Relaxed surfaces of Mg2WTa3N6 (P63/mcm)

Miller indices refer to the conventional cell with roughly a = 5.2 Å, c = 10.4 Å. A slab's termination, or an adsorbate's site, needn't be the most stable one. Unless it was free, the lattice is the bulk crystal's, which may come from another functional.

A (10-14) slab (20 Mg, 60 N, 30 Ta and 10 W atoms, net moment 1.1 μB), relaxed in r2SCAN with the first 46 atoms held:
120
Lattice="5.1981 0 0 0 20.7928 0 0 0 25.8326" pbc="T T F"
N 0.856 0.691 10.862
N 4.342 11.087 10.862
W 0 2.599 11.202
Ta 0.863 7.798 11.202
W 0 12.996 11.202
Ta 4.335 18.194 11.202
N 4.342 4.508 11.541
N 0.856 14.905 11.541
N 1.743 9.757 11.63
N 3.455 20.154 11.63
Mg 2.599 1.3 11.952
Ta 3.467 6.495 11.953
Mg 2.599 11.696 11.952
Ta 1.731 16.892 11.953
N 1.713 3.224 12.283
N 3.485 13.62 12.283
N 4.312 8.473 12.371
N 0.886 18.869 12.371
Mg 0 0 12.702
Ta 0.868 5.201 12.701
Mg 0 10.397 12.702
Ta 4.33 15.598 12.701
N 4.342 1.939 13.024
N 0.856 12.336 13.024
N 1.743 7.188 13.113
N 3.455 17.585 13.113
Ta 3.462 3.899 13.453
W 2.599 9.097 13.453
Ta 1.736 14.295 13.453
W 2.599 19.494 13.453
N 1.743 0.61 13.792
N 3.455 11.006 13.792
N 4.342 5.859 13.881
N 0.856 16.255 13.881
Ta 0.868 2.597 14.204
Mg 0 7.798 14.203
Ta 4.33 12.993 14.204
Mg 0 18.194 14.203
N 0.886 9.721 14.534
N 4.312 20.118 14.534
N 1.713 4.574 14.622
N 3.485 14.971 14.622
Ta 3.467 1.303 14.952
Mg 2.599 6.498 14.953
Ta 1.731 11.699 14.952
Mg 2.599 16.895 14.953
Mg 2.669 9.291 7.509
Mg 2.529 19.687 7.509
Ta 1.622 3.974 7.706
Ta 3.576 14.37 7.706
N 0.996 5.94 7.824
N 4.203 16.336 7.824
N 3.378 0.733 7.894
N 1.82 11.13 7.894
Mg 5.07 7.78 8.172
Mg 0.128 18.177 8.172
Ta 4.174 2.562 8.321
Ta 1.024 12.958 8.321
N 3.355 4.596 8.593
N 4.347 9.751 8.594
N 1.843 14.993 8.593
N 0.851 20.147 8.594
W 2.454 6.435 8.902
W 2.745 16.831 8.902
Ta 1.661 1.286 8.98
Ta 3.538 11.682 8.98
N 1.731 8.405 9.263
N 3.467 18.801 9.263
N 0.796 3.312 9.412
N 4.402 13.708 9.412
Mg 5.083 5.244 9.66
Ta 0.876 10.385 9.682
Mg 0.115 15.64 9.66
Ta 4.322 20.781 9.682
N 4.298 7.134 10.057
N 0.9 17.53 10.057
N 3.431 1.992 10.181
N 1.767 12.388 10.181
Mg 2.573 3.915 10.511
Ta 3.472 9.096 10.471
Mg 2.625 14.312 10.511
Ta 1.726 19.492 10.471
N 1.745 5.858 10.785
N 3.453 16.254 10.785
N 3.41 8.453 15.263
N 1.788 18.85 15.263
N 4.358 3.312 15.404
N 0.84 13.709 15.404
Ta 4.331 10.381 15.721
Ta 0.868 20.777 15.721
W 5.181 5.278 15.92
N 0.845 7.123 15.949
W 0.018 15.674 15.92
N 4.353 17.52 15.949
N 1.718 1.93 16.15
N 3.48 12.326 16.15
Ta 1.657 9.03 16.478
Ta 3.541 19.427 16.478
Mg 2.63 3.857 16.638
Mg 2.568 14.253 16.638
N 4.408 0.607 16.832
N 3.481 5.871 16.814
N 0.79 11.004 16.832
N 1.718 16.268 16.814
Ta 4.267 7.885 17.205
Ta 0.931 18.281 17.205
Mg 5.155 2.72 17.463
N 0.875 4.543 17.501
Mg 0.043 13.117 17.463
N 4.323 14.939 17.501
W 2.765 1.137 17.628
N 3.368 9.724 17.638
W 2.434 11.533 17.628
N 1.83 20.121 17.638
Ta 1.666 6.442 17.759
Ta 3.532 16.838 17.759
N 0.662 7.984 18.363
N 4.536 18.381 18.363
N 3.281 2.633 18.475
N 1.917 13.029 18.475

A (10-11) slab (12 Mg, 36 N, 18 Ta and 6 W atoms, net moment 1.7 μB), relaxed in r2SCAN with the first 27 atoms held:
72
Lattice="5.1981 0 0 2.5991 11.3297 0 0 0 27.5809" pbc="T T F"
N 0.856 0.637 11.581
Ta 3.467 4.77 11.72
N 6.084 8.898 11.869
Mg 2.599 1.789 12.061
N 1.743 6.017 12.238
Ta 4.335 10.137 12.405
N 4.342 2.928 12.573
Mg 5.198 7.156 12.75
N 3.485 0.047 12.942
Ta 6.066 4.176 13.091
N 3.455 8.309 13.23
W 5.198 1.193 13.438
N 4.342 5.407 13.647
Ta 6.929 9.54 13.785
N 1.713 2.339 13.934
Mg 2.599 6.56 14.127
N 3.455 10.788 14.303
Ta 3.462 3.578 14.471
N 6.054 7.699 14.639
Mg 2.599 0.597 14.815
N 1.713 4.818 15.008
Ta 4.33 8.946 15.157
N 4.342 1.749 15.295
W 5.198 5.964 15.504
N 6.054 10.178 15.712
Ta 0.868 2.981 15.851
N 3.485 7.109 16
N 3.641 2.358 7.6
Mg 5.314 3.524 7.937
N 3.959 7.515 8.011
Mg 2.553 8.951 8.439
Ta 4.434 0.603 8.473
N 1.725 4.633 8.511
N 0.983 1.794 8.834
W 2.689 3.018 9.037
Ta 3.292 6.117 9.016
N 6.026 10.253 8.961
Mg 5.132 8.367 9.547
N 6.817 7.227 9.572
N 4.273 4.156 9.747
Ta 4.264 11.31 9.724
N 3.496 1.261 10.156
Ta 5.999 5.381 10.367
N 3.427 9.436 10.49
Mg 5.243 2.431 10.694
N 4.347 6.606 10.872
Ta 6.916 10.718 11.057
N 1.757 3.569 11.159
W 2.632 7.658 11.253
Mg 2.612 11.312 16.238
N 4.349 4.24 16.365
Ta 6.935 8.369 16.518
N 1.743 1.134 16.726
Mg 2.607 5.353 16.826
N 3.498 9.577 17.088
Ta 3.467 2.392 17.173
N 6.076 6.508 17.338
N 1.722 3.619 17.739
W 5.261 10.586 17.72
Ta 4.302 7.72 17.859
N 4.282 0.527 18.175
Ta 0.838 1.829 18.546
Mg 5.16 4.804 18.459
N 6.053 8.951 18.524
N 3.443 5.926 18.722
N 4.311 3.013 19.128
Ta 1.793 7.055 19.129
Mg 2.736 10.004 19.112
N 1.709 0.079 19.403
W 2.524 4.192 19.473
Ta 3.231 1.334 19.799
N 1.244 5.34 20.168

A (10-14) slab (20 Mg, 60 N, 30 Ta and 10 W atoms, net moment 2.4 μB), relaxed in r2SCAN with the first 44 atoms held:
120
Lattice="5.1981 0 0 0 20.7928 0 0 0 26.1563" pbc="T T F"
Ta 0.863 0.001 11.202
W 0 5.199 11.202
Ta 4.335 10.397 11.202
W 0 15.595 11.202
N 0.856 7.107 11.541
N 4.342 17.504 11.541
N 1.743 1.96 11.63
N 3.455 12.357 11.63
Mg 2.599 3.899 11.952
Ta 1.731 9.095 11.953
Mg 2.599 14.296 11.952
Ta 3.467 19.491 11.953
N 3.485 5.823 12.283
N 1.713 16.219 12.283
N 4.312 0.676 12.371
N 0.886 11.072 12.371
Mg 0 2.6 12.702
Ta 4.33 7.801 12.701
Mg 0 12.996 12.702
Ta 0.868 18.197 12.701
N 0.856 4.538 13.024
N 4.342 14.935 13.024
N 3.455 9.788 13.113
N 1.743 20.184 13.113
W 2.599 1.3 13.453
Ta 1.736 6.498 13.453
W 2.599 11.697 13.453
Ta 3.462 16.895 13.453
N 3.455 3.209 13.792
N 1.743 13.605 13.792
N 0.856 8.458 13.881
N 4.342 18.855 13.881
Mg 0 0.001 14.203
Ta 4.33 5.196 14.204
Mg 0 10.397 14.203
Ta 0.868 15.593 14.204
N 0.886 1.924 14.534
N 4.312 12.321 14.534
N 3.485 7.174 14.622
N 1.713 17.57 14.622
Ta 1.731 3.902 14.952
Mg 2.599 9.098 14.953
Ta 3.467 14.298 14.952
Mg 2.599 19.494 14.953
Mg 2.666 1.448 7.588
Ta 3.546 6.65 7.748
N 3.243 14.126 7.796
N 1.044 19.134 7.821
N 1.832 3.32 7.915
N 4.165 8.601 7.858
Mg 0.048 10.498 8.148
Mg 5.137 0.033 8.247
Ta 1.045 5.134 8.323
Ta 4.235 15.659 8.375
N 4.362 1.964 8.616
N 1.849 7.188 8.614
N 0.764 12.374 8.617
N 3.474 17.598 8.576
W 2.517 19.27 8.769
Ta 1.609 14.19 8.932
Ta 3.557 3.897 9
W 2.769 9.171 9.04
N 3.442 11.035 9.238
N 1.781 0.63 9.332
N 4.411 5.934 9.403
N 0.803 16.164 9.45
Mg 0.144 7.855 9.64
Mg 0.025 18.23 9.56
Ta 0.89 2.596 9.711
Ta 4.245 12.994 9.653
N 0.895 9.753 10.031
N 4.315 20.144 10.07
N 1.774 4.602 10.187
N 3.45 15.023 10.178
Ta 1.696 11.72 10.435
Mg 2.544 16.917 10.426
Ta 3.478 1.307 10.492
Mg 2.625 6.508 10.515
N 1.779 18.879 10.731
N 3.467 8.446 10.793
N 4.364 3.301 10.918
N 0.796 13.688 10.898
N 1.798 11.038 15.249
N 3.421 0.653 15.274
N 4.357 16.299 15.343
N 0.84 5.923 15.409
Ta 4.338 2.582 15.717
Ta 0.891 12.976 15.708
W 0.043 7.851 15.914
W 5.108 18.263 15.928
N 4.371 9.727 15.968
N 0.811 20.094 16.01
N 1.722 14.924 16.137
N 3.49 4.543 16.152
Mg 2.512 16.877 16.447
Ta 1.671 1.242 16.492
Ta 3.532 11.655 16.474
Mg 2.582 6.471 16.674
N 0.798 3.227 16.814
N 1.757 8.462 16.801
N 3.297 18.857 16.817
N 4.468 13.572 16.952
Ta 1.001 10.436 17.133
Ta 4.307 0.068 17.281
Mg 0.101 15.555 17.265
Mg 0.046 5.333 17.487
N 4.333 7.203 17.498
N 3.406 1.954 17.637
W 2.444 3.733 17.62
N 1.831 12.356 17.61
W 2.848 14.289 17.736
N 0.883 17.445 17.652
Ta 3.559 9.139 17.787
Ta 1.564 19.512 17.95
N 0.821 0.503 18.241
N 3.503 15.988 18.271
N 4.571 10.758 18.371
Ta 4.285 17.984 18.357
N 1.924 5.237 18.472
Mg 0.186 12.669 18.876
